Relaxed point defects in MgB9N (R-3m)

Each is one defect in a periodic cell, named by the atoms that it adds and removes. Nearby atoms may have rearranged, and its site needn't be the most stable one. Unless it was free, the lattice is the bulk crystal's, which may come from another functional.

B in place of one Mg atom (B73Mg7N8, charge -3), loosely relaxed in r2SCAN:
88
Lattice="-5.4778 -3.1626 6.6623 0 6.3252 6.6623 -5.4778 3.1626 -6.6623" pbc="T T T"
B -6.373 2.59 -5.326
B -4.581 2.588 -5.328
B -5.476 4.097 -5.281
B -7.388 2.05 -4.074
B -3.586 2.05 -4.06
B -5.476 4.557 -3.679
B -5.435 4 -2.265
N -5.468 3.317 -0.826
B -5.473 1.731 -0.454
B -6.814 3.949 -0.317
B -4.131 3.945 -0.301
B -9.51 0.816 0.314
B -1.444 0.813 0.322
B -6.933 0.874 0.28
B -4.022 0.875 0.278
B -8.235 3.066 0.323
B -2.719 3.065 0.327
B -6.783 5.592 0.327
B -4.167 5.589 0.327
B -5.476 7.786 0.293
N -8.227 1.578 0.643
N -2.728 1.577 0.644
N -5.475 6.307 0.651
B -6.359 -0.465 1.319
B -4.602 -0.466 1.315
B -5.478 1.095 1.288
B -8.236 5.768 1.35
B -2.717 5.766 1.347
B -9.123 4.214 1.377
B -7.341 4.236 1.359
B -3.61 4.237 1.363
B -1.828 4.209 1.374
B -7.321 -1.064 2.589
B -3.647 -1.066 2.587
B -5.478 2.19 2.577
B -6.353 3.684 2.611
B -4.602 3.686 2.609
B -8.294 6.895 2.599
B -2.66 6.887 2.601
Mg -8.606 1.413 2.717
Mg -2.353 1.446 2.721
B -10.085 3.696 2.676
B -0.895 3.69 2.679
Mg -5.48 6.629 2.744
Mg -5.482 0.05 3.894
Mg -8.362 4.589 3.896
Mg -2.574 4.691 3.883
B -2.77 -0.591 4.044
B -6.348 2.667 4.033
B -4.602 2.669 4.03
B -5.474 4.184 4.038
B -7.393 7.417 4.025
B -3.561 7.406 4.03
B -8.2 -0.595 4.054
B -10.064 2.557 4.056
B -0.872 2.571 4.059
B -8.187 0.555 5.312
B -2.765 0.56 5.303
B -9.055 2.109 5.327
B -7.302 2.091 5.306
B -3.652 2.096 5.308
B -1.893 2.114 5.326
B -5.48 5.318 5.283
B -6.374 6.858 5.256
B -4.584 6.854 5.256
N -5.476 -0.019 6.005
N -8.203 4.746 5.988
N -2.752 4.749 5.985
B -6.75 0.74 6.344
B -4.201 0.74 6.343
B -8.185 3.261 6.344
B -2.764 3.265 6.342
B -9.5 5.472 6.331
B -6.925 5.508 6.31
B -4.031 5.509 6.309
B -1.454 5.471 6.335
B -5.477 -1.502 6.375
B -6.747 2.418 6.988
B -4.202 2.419 6.992
B -5.481 4.672 6.969
N -5.476 3.185 7.327
Mg -5.47 2.958 9.428
B -5.481 1.047 10.686
B -7.296 4.218 10.692
B -3.657 4.234 10.697
B -5.475 2.113 11.973
B -6.353 3.661 11.98
B -4.603 3.661 11.973

B in place of one Mg atom (B73Mg7N8, charge -2, atomic moments summing to 0.5 μB), loosely relaxed in r2SCAN:
88
Lattice="-5.4778 -3.1626 6.6623 0 6.3252 6.6623 -5.4778 3.1626 -6.6623" pbc="T T T"
B -6.367 2.604 -5.318
B -4.584 2.599 -5.325
B -5.472 4.118 -5.311
B -7.379 2.059 -4.068
B -3.589 2.056 -4.059
B -5.41 4.833 -3.801
B -5.335 4.161 -2.308
N -5.465 3.337 -0.862
B -5.468 1.735 -0.481
B -6.808 3.94 -0.326
B -4.141 3.937 -0.3
B -9.506 0.812 0.303
B -1.446 0.815 0.313
B -6.929 0.869 0.27
B -4.022 0.87 0.266
B -8.231 3.048 0.319
B -2.722 3.056 0.324
B -6.788 5.579 0.345
B -4.171 5.584 0.348
B -5.476 7.784 0.299
N -8.225 1.566 0.64
N -2.73 1.573 0.639
N -5.481 6.303 0.661
B -6.357 -0.467 1.316
B -4.6 -0.47 1.311
B -5.475 1.092 1.276
B -9.13 4.172 1.375
B -7.341 4.211 1.36
B -3.612 4.225 1.37
B -1.83 4.196 1.369
B -8.249 5.739 1.372
B -2.716 5.756 1.357
B -7.322 -1.062 2.589
B -3.642 -1.07 2.583
B -5.475 2.17 2.577
B -10.118 3.525 2.637
B -6.35 3.664 2.607
B -4.603 3.67 2.612
B -8.285 6.891 2.602
B -2.666 6.89 2.6
Mg -8.508 1.388 2.737
Mg -2.434 1.449 2.725
B -0.881 3.664 2.667
Mg -5.482 6.667 2.742
Mg -5.462 0.035 3.893
Mg -8.29 4.639 3.877
Mg -2.647 4.733 3.889
B -2.761 -0.59 4.045
B -6.351 2.65 4.032
B -4.606 2.651 4.036
B -5.477 4.17 4.036
B -7.391 7.412 4.028
B -3.565 7.404 4.027
B -8.204 -0.599 4.059
B -0.865 2.586 4.132
B -10.072 2.642 4.158
B -4.584 6.841 5.248
B -8.186 0.549 5.314
B -2.765 0.555 5.306
B -7.303 2.085 5.309
B -3.658 2.089 5.319
B -1.907 2.104 5.349
B -5.481 5.304 5.281
B -6.372 6.847 5.252
B -9.053 2.099 5.359
N -5.478 -0.026 5.998
N -8.204 4.736 5.984
N -2.752 4.737 5.997
B -6.749 0.732 6.341
B -4.207 0.728 6.343
B -9.501 5.466 6.328
B -6.926 5.5 6.31
B -4.033 5.499 6.31
B -1.455 5.464 6.337
B -5.479 -1.509 6.352
B -8.182 3.26 6.358
B -2.774 3.255 6.362
B -6.746 2.41 6.994
B -4.212 2.403 7.005
B -5.481 4.664 6.968
N -5.48 3.175 7.337
Mg -5.538 3.043 9.437
B -5.529 1.021 10.703
B -7.303 4.221 10.695
B -3.655 4.236 10.695
B -5.475 2.116 11.968
B -6.356 3.656 11.974
B -4.605 3.655 11.961
